Relaxed crystal structures

KPrTe2 (R-3m), relaxed in PBE:
{"group": "R-3m", "cell": {"a": 4.651, "c": 24.802}, "sites": [["K", "3a", 0, 0, 0], ["Pr", "3b", 0, 0, 0.5], ["Te", "6c", 0, 0, 0.2387]]}

CsPrS2 (P63/mmc), relaxed in PBE:
{"group": "P6_3/mmc", "cell": {"a": 4.284, "c": 16.197}, "sites": [["Cs", "2d", "1/3", "2/3", 0.75], ["Pr", "2a", 0, 0, 0], ["S", "4f", "1/3", "2/3", 0.0942]]}

CsPrTe2 (P63/mmc), relaxed in PBE:
{"group": "P6_3/mmc", "cell": {"a": 4.704, "c": 17.913}, "sites": [["Cs", "2d", "1/3", "2/3", 0.75], ["Pr", "2a", 0, 0, 0], ["Te", "4f", "1/3", "2/3", 0.0983]]}

Cs2PrSbSe (C2/m), relaxed in PBE:
{"group": "I2/m", "cell": {"a": 8.492, "b": 7.88, "c": 15.121, "beta": 85.59}, "sites": [["Pr", "4g", 0, 0.2522, 0], ["Sb", "4i", 0.1904, 0, 0.1062], ["Se", "4i", 0.7, 0, 0.4017], ["Cs", "4i", 0.1357, 0, 0.3588], ["Cs", "4i", 0.6322, 0, 0.1632]]}

Cs3Pr2AuTe4 (P-3m1), relaxed in PBE:
{"group": "P-3m1", "cell": {"a": 4.738, "c": 22.54}, "sites": [["Au", "1a", 0, 0, 0], ["Cs", "2d", "1/3", "2/3", 0.1046], ["Te", "2c", 0, 0, 0.2248], ["Pr", "2d", "2/3", "1/3", 0.3022], ["Te", "2d", "1/3", "2/3", 0.3796], ["Cs", "1b", 0, 0, 0.5]]}

Cs6Pr4Te9 (P2/m), relaxed in PBE:
{"group": "P2/m", "cell": {"a": 8.12, "b": 4.795, "c": 23.093, "beta": 83.19}, "sites": [["Te", "1a", 0, 0, 0], ["Cs", "2m", 0.2771, 0, 0.1153], ["Cs", "2n", 0.7982, 0.5, 0.1071], ["Te", "2m", 0.5839, 0, 0.2295], ["Te", "2n", 0.0842, 0.5, 0.2298], ["Pr", "2m", 0.8924, 0, 0.3058], ["Pr", "2n", 0.3949, 0.5, 0.3056], ["Te", "2m", 0.2029, 0, 0.3816], ["Te", "2n", 0.7039, 0.5, 0.3817], ["Cs", "1g", 0.5, 0, 0.5], ["Cs", "1f", 0, 0.5, 0.5]]}

Cs3Pr2Te5 (Pmm2), relaxed in PBE:
{"group": "Pmm2", "cell": {"a": 4.792, "b": 23.281, "c": 8.117}, "sites": [["Te", "1a", 0, 0, 0.66], ["Te", "1a", 0, 0, 0.0045], ["Cs", "2g", 0, 0.1203, 0.3331], ["Cs", "2h", 0.5, 0.1141, 0.832], ["Te", "2g", 0, 0.2343, 0.6698], ["Te", "2h", 0.5, 0.2332, 0.1712], ["Pr", "2g", 0, 0.3084, 0.0052], ["Pr", "2h", 0.5, 0.3089, 0.5062], ["Te", "2g", 0, 0.3837, 0.3401], ["Te", "2h", 0.5, 0.3835, 0.8421], ["Cs", "1b", 0, 0.5, 0.6774], ["Cs", "1d", 0.5, 0.5, 0.1775]]}

Cs5Pr3Te7 (P2/m), relaxed in PBE:
{"group": "P2/m", "cell": {"a": 13.628, "b": 4.678, "c": 12.222, "beta": 113.64}, "sites": [["Te", "1a", 0, 0, 0], ["Pr", "2m", 0.246, 0, 0.1103], ["Pr", "1e", 0.5, 0.5, 0], ["Te", "2n", 0.2421, 0.5, 0.9176], ["Te", "2m", 0.492, 0, 0.8132], ["Te", "2n", 0.743, 0.5, 0.6952], ["Cs", "2m", 0.0084, 0, 0.2795], ["Cs", "2n", 0.7186, 0.5, 0.3706], ["Cs", "1g", 0.5, 0, 0.5]]}

CsPrSe2 (R-3m), relaxed in PBE:
{"group": "R-3m", "cell": {"a": 4.438, "c": 25.229}, "sites": [["Cs", "3a", 0, 0, 0], ["Pr", "3b", 0, 0, 0.5], ["Se", "6c", 0, 0, 0.2306]]}
